Relaxed structures: Pnma SrSnO3(010) on F-43m BeTe(100)

1 cell of SrSnO3(010) on 2 of BeTe(100), with [100] along [001]; the film is strained by −1.3% and −1.3% in the plane and +1.1% along its normal. The learned potential PET-MAD placed the film on the substrate, for up to three pairs of terminations. DFT then relaxed up to 6 Å on each side of the interface, with the rest of the substrate held and the rest of the film rigid, and the same atoms of each slab alone.

The interface (14 Be, 30 O, 10 Sn, 10 Sr and 14 Te atoms), relaxed in r2SCAN+rVV10:
78
Lattice="3.9915 3.9915 0 -3.9915 3.9915 0 0 0 51.2" pbc="T T F"
Te -1.991 3.789 6.532
Te 1.998 4.192 6.534
Be -1.915 5.987 6.777
Be 0.003 0.01 7.997
Be 0.004 3.984 7.999
Te -0.015 5.99 9.446
Te 0.015 1.995 9.455
Be -1.996 1.996 10.852
Be 1.996 1.996 10.852
Te -1.996 3.992 12.263
Te 1.996 3.992 12.263
Be 0 0 13.675
Be 0 3.991 13.675
Te 0 1.996 15.086
Te 0 5.987 15.086
Be -1.996 1.996 16.497
Be 1.996 1.996 16.497
Te -1.996 3.992 17.908
Te 1.996 3.992 17.908
Be 0.001 0.013 19.32
Be 0.001 3.986 19.312
Te 0 2.009 20.744
Te 0.025 5.986 20.705
Be -1.925 5.96 22.133
Be 1.993 5.983 22.19
Te 1.66 3.93 23.464
Te -2.407 4.025 23.457
Be 0.383 2.84 25.752
O -1.001 2.229 26.088
Sn -1.802 4.211 26.181
Sn 2.452 4.253 26.171
O 0.3 4.362 26.246
O 1.713 2.234 26.374
O -3.682 3.75 26.717
O -1.479 4.046 28.299
O 2.154 4.459 28.289
Sr 0.197 6.006 28.367
Sr 0.193 2.076 28.458
O 1.99 2.178 30.134
O -3.693 3.841 30.139
Sn 2.305 4.164 30.349
Sn -1.709 4.173 30.352
O -1.39 2.173 30.613
O 0.3 4.453 30.601
Sr 0.384 2.305 32.395
O 2.498 3.87 32.394
O -1.987 4.389 32.395
Sr 0.427 6.247 32.395
O -1.399 2.173 34.156
O 0.298 4.468 34.165
Sn -1.697 4.171 34.438
Sn 2.295 4.171 34.438
O 2 2.177 34.721
O -3.691 3.872 34.709
Sr 0.213 2.044 36.481
O -1.407 3.953 36.48
O 2.093 4.473 36.481
Sr 0.168 6.084 36.482
O 2.002 2.176 38.242
O -3.692 3.874 38.252
Sn -1.697 4.171 38.524
Sn 2.295 4.171 38.524
O -1.401 2.174 38.805
O 0.298 4.468 38.795
Sr 0.395 2.303 40.544
Sr 0.428 6.263 40.542
O 2.484 3.879 40.565
O -1.982 4.368 40.565
O -1.317 2.17 42.359
O 0.295 4.551 42.363
Sn -1.709 4.171 42.616
Sn 2.295 4.158 42.615
O 1.893 2.171 42.814
O -3.695 3.768 42.805
Sr 0.125 2.102 44.5
Sr 0.231 5.993 44.498
O -1.469 4.04 44.65
O 2.167 4.405 44.648

The strained slab of Pnma SrSnO3(010) alone (30 O, 10 Sn and 10 Sr atoms), relaxed in r2SCAN+rVV10:
50
Lattice="3.9915 3.9915 0 -3.9915 3.9915 0 0 0 32" pbc="T T F"
O -1.362 2.175 6.699
O 0.273 4.531 6.705
Sn -1.688 4.135 6.974
Sn 2.234 4.206 6.974
O 2.073 2.186 7.166
O -3.707 3.974 7.165
Sr 0.221 2.061 8.918
Sr 0.159 6.114 8.919
O -1.44 3.975 8.981
O 2.079 4.458 8.981
O 1.969 2.19 10.729
O -3.703 3.87 10.736
Sn -1.71 4.188 11.017
Sn 2.286 4.183 11.017
O -1.397 2.188 11.281
O 0.287 4.497 11.274
Sr 0.373 2.319 13.048
O 2.487 3.885 13.047
O -1.998 4.404 13.048
Sr 0.416 6.261 13.048
O -1.41 2.188 14.81
O 0.287 4.483 14.818
Sn -1.708 4.186 15.091
Sn 2.284 4.186 15.091
O 1.989 2.192 15.374
O -3.702 3.887 15.362
Sr 0.202 2.058 17.135
O -1.418 3.968 17.134
O 2.082 4.487 17.134
Sr 0.157 6.099 17.135
O 1.991 2.191 18.895
O -3.703 3.888 18.905
Sn -1.708 4.185 19.177
Sn 2.284 4.186 19.177
O 0.287 4.483 19.448
O -1.412 2.189 19.458
Sr 0.384 2.317 21.197
O 2.473 3.894 21.218
O -1.993 4.383 21.218
Sr 0.417 6.278 21.195
O -1.328 2.185 23.012
O 0.284 4.566 23.016
Sn -1.72 4.185 23.269
Sn 2.284 4.172 23.268
O 1.882 2.186 23.467
O -3.706 3.783 23.459
Sr 0.113 2.117 25.154
Sr 0.22 6.007 25.151
O -1.48 4.054 25.303
O 2.156 4.42 25.302

The interface (14 Be, 30 O, 10 Sn, 10 Sr and 14 Te atoms), relaxed in r2SCAN+rVV10:
78
Lattice="3.9915 3.9915 0 -3.9915 3.9915 0 0 0 51.84" pbc="T T F"
Te -1.991 3.789 6.697
Te 1.998 4.192 6.7
Be -1.915 5.987 6.943
Be 0.003 0.01 8.162
Be 0.004 3.984 8.165
Te 0.015 1.995 9.621
Te -0.015 5.99 9.611
Be -1.996 1.996 11.018
Be 1.996 1.996 11.018
Te -1.996 3.992 12.429
Te 1.996 3.992 12.429
Be 0 0 13.84
Be 0 3.991 13.84
Te 0 1.996 15.251
Te 0 5.987 15.251
Be -1.996 1.996 16.663
Be 1.996 1.996 16.663
Te -1.996 3.992 18.074
Te 1.996 3.992 18.074
Be 0.002 3.992 19.484
Be -0.001 7.977 19.478
Te -0.002 1.986 20.878
Te 0.003 5.99 20.893
Be -1.984 1.991 22.293
Be 1.984 2.001 22.28
Te -2.049 3.994 23.736
Te 2.082 3.978 23.703
Be 0.026 4.073 24.921
O 0.099 4.135 26.421
O -0.18 0.639 26.625
Sr -2.096 2.14 26.592
Sr 1.824 2.097 26.571
O -0.399 6.257 28.293
O -2.021 3.896 28.354
Sn -0.048 0.293 28.566
Sn -0.06 4.287 28.608
O 1.918 4.64 28.811
O 0.324 2.318 28.852
Sr -1.922 2.385 30.628
Sr 2.034 2.432 30.64
O -3.862 4.001 30.607
O -0.348 4.512 30.638
O 0.24 2.299 32.38
O 1.938 4.594 32.389
Sn -0.057 0.305 32.661
Sn -0.058 4.296 32.661
O -2.052 3.998 32.933
O -0.352 6.294 32.944
O -0.26 0.606 34.704
Sr -2.184 2.218 34.706
Sr 1.852 2.169 34.705
O 0.232 4.079 34.704
O -2.053 3.999 36.475
O -0.351 6.293 36.465
Sn -0.057 0.305 36.748
Sn -0.057 4.296 36.748
O 0.238 2.299 37.029
O 1.938 4.594 37.019
Sr -1.925 2.381 38.791
Sr 2.024 2.43 38.791
O -3.846 3.996 38.79
O -0.348 4.515 38.791
O 0.24 2.299 40.552
O 1.938 4.594 40.561
Sn -0.056 0.302 40.824
Sn -0.059 4.296 40.824
O -2.054 3.98 41.101
O -0.371 6.29 41.112
O -0.261 0.585 42.858
Sr -2.184 2.23 42.919
Sr 1.868 2.168 42.922
O 0.216 4.083 42.857
O -2.055 4.07 44.671
O -0.28 6.288 44.671
Sn -0.105 0.324 44.873
Sn -0.037 4.246 44.871
O 0.307 2.284 45.145
O 1.924 4.658 45.137

The strained slab of Pnma SrSnO3(010) alone (30 O, 10 Sn and 10 Sr atoms), relaxed in r2SCAN+rVV10:
50
Lattice="3.9915 3.9915 0 -3.9915 3.9915 0 0 0 32" pbc="T T F"
O -0.184 0.531 6.696
O 0.172 4.16 6.695
Sr -2.117 2.121 6.849
Sr 1.763 2.229 6.848
O -2.058 3.885 8.543
O -0.462 6.281 8.538
Sn -0.058 0.284 8.728
Sn -0.072 4.289 8.727
O 0.316 2.288 8.981
O 1.933 4.664 8.978
Sr -1.928 2.386 10.802
Sr 2.031 2.418 10.8
O -3.863 4.005 10.783
O -0.337 4.481 10.783
O 0.238 2.29 12.541
O 1.936 4.585 12.549
Sn -0.059 0.297 12.822
Sn -0.06 4.288 12.822
O -2.054 3.989 13.094
O -0.354 6.286 13.105
O -0.261 0.598 14.865
Sr -2.186 2.21 14.866
Sr 1.85 2.161 14.866
O 0.23 4.07 14.865
O -2.054 3.991 16.636
O -0.352 6.285 16.626
Sn -0.059 0.297 16.908
Sn -0.059 4.288 16.908
O 0.236 2.291 17.19
O 1.936 4.585 17.18
Sr -1.927 2.372 18.951
Sr 2.022 2.422 18.952
O -3.848 3.987 18.951
O -0.35 4.506 18.951
O 0.238 2.29 20.713
O 1.936 4.585 20.722
Sn -0.058 0.293 20.985
Sn -0.061 4.288 20.985
O -2.056 3.972 21.262
O -0.372 6.282 21.273
O -0.263 0.577 23.019
O 0.214 4.074 23.017
Sr -2.186 2.222 23.08
Sr 1.866 2.159 23.083
O -2.057 4.062 24.832
O -0.282 6.28 24.832
Sn -0.107 0.316 25.034
Sn -0.039 4.238 25.032
O 0.305 2.276 25.305
O 1.922 4.65 25.297
